Relaxed structures from a DFT study of the aqueous cleavage of the Si-O bond of Si(OH)2F-OSiH3 (a cluster model of SiO2) by acetic acid; 3 further explicit waters

They can include metastable forms and fragments. Learned potentials proposed many of the starting structures.

The reactants' complex (2 C, 1 F, 15 H, 8 O and 2 Si atoms, singlet), relaxed in B3LYP-D4 in a continuum of water:
28
pbc="F F F"
O -0.268 -0.724 -1.612
Si 1.049 -1.571 -1.183
O 0.838 -2.477 0.141
F 1.414 -2.623 -2.343
O 2.281 -0.539 -1.096
Si 3.292 0.468 -0.27
O -0.467 1.864 -1.087
C -0.107 2.247 0.125
C -0.095 3.735 0.308
O 0.214 1.453 1.007
O -0.471 -1.013 1.951
O -2.643 -1.741 -1.477
O -3.03 -1.714 1.2
H -1.189 -1.153 -1.585
H 0.382 -2.03 0.906
H 2.916 1.871 -0.556
H 4.672 0.214 -0.743
H 3.198 0.197 1.182
H -0.402 0.869 -1.211
H -1.004 4.181 -0.12
H 0 3.991 1.37
H 0.767 4.144 -0.244
H -0.258 -0.104 1.63
H -0.214 -1.035 2.885
H -2.68 -2.654 -1.801
H -2.833 -1.797 -0.502
H -3.228 -2.581 1.585
H -2.134 -1.479 1.543

The products' complex (2 C, 1 F, 15 H, 8 O and 2 Si atoms, singlet), relaxed in B3LYP-D4 in a continuum of water:
28
pbc="F F F"
O -0.413 -1.327 -1.465
Si 0.883 -1.578 -0.559
O 0.758 -1.222 1.003
F 1.26 -3.125 -0.749
O -1.741 -1.005 1.84
Si -2.892 -2.087 1.325
O 1.636 1.27 -1.002
C 2.489 0.451 -1.306
C 3.832 0.775 -1.873
O 2.278 -0.864 -1.152
O -1.909 0.801 -1.394
O -1.894 1.557 1.237
O 0.68 2.295 1.463
H -0.963 -0.48 -1.422
H -0.16 -1.154 1.394
H -3.568 -1.585 0.104
H -3.905 -2.314 2.385
H -2.18 -3.353 1.038
H 1.046 1.901 0.646
H 3.948 0.265 -2.842
H 3.95 1.858 -1.994
H 4.609 0.378 -1.201
H -1.953 1.152 -0.471
H -1.528 1.519 -1.921
H -2.505 2.188 1.647
H -1.892 -0.027 1.691
H -0.972 1.901 1.392
H 1.106 1.808 2.185

An intermediate (2 C, 1 F, 15 H, 8 O and 2 Si atoms, singlet), relaxed in B3LYP-D4 in a continuum of water:
28
pbc="F F F"
O 1.658 0.409 0.361
Si 0.118 0.734 0.952
O -0.687 -0.371 1.922
F 0.786 1.517 2.336
O -0.687 2.099 0.48
Si -0.757 3.664 0.981
O -0.686 -1.149 -2.421
C -0.48 -0.128 -1.73
C -0.194 1.193 -2.387
O -0.535 -0.218 -0.441
O -0.018 -3.157 -0.957
O -1.272 -2.925 1.258
O 2.275 -2.147 -0.405
H 2.369 0.784 0.902
H -0.56 -0.224 2.871
H -1.627 4.388 0.022
H 0.588 4.291 0.98
H -1.346 3.77 2.339
H -0.388 -2.419 -1.569
H -0.079 1.063 -3.469
H -1.023 1.885 -2.179
H 0.715 1.639 -1.96
H 0.927 -2.822 -0.719
H -0.56 -3.1 -0.08
H -2.234 -3.013 1.167
H -1.113 -1.978 1.517
H 2.726 -2.565 0.345
H 2.083 -1.219 -0.116

An intermediate (2 C, 1 F, 15 H, 8 O and 2 Si atoms, singlet), relaxed in B3LYP-D4 in a continuum of water:
28
pbc="F F F"
O -0.452 -0.822 2.099
Si 0.327 -0.776 0.644
O 0.662 0.596 -0.202
F 0.62 -2.178 -0.13
O -1.367 -0.781 -0.106
Si -2.857 -0.572 0.673
O 3.155 0.774 0.599
C 3.04 -0.206 1.348
C 4.164 -0.698 2.213
O 1.934 -0.896 1.455
O -2.019 1.494 -3.292
O -1.181 2.494 -0.915
O -1.501 -1.007 -2.567
H 0.108 -0.811 2.889
H 1.597 0.9 -0.071
H -3.828 -0.482 -0.441
H -3.161 -1.741 1.52
H -2.849 0.681 1.45
H -1.754 1.94 -2.445
H 3.842 -0.688 3.266
H 4.391 -1.743 1.95
H 5.058 -0.076 2.086
H -2.973 1.649 -3.377
H -0.723 3.347 -0.961
H -0.649 -1.269 -2.951
H -0.491 1.843 -0.641
H -1.694 -0.087 -2.918
H -1.397 -0.886 -1.175
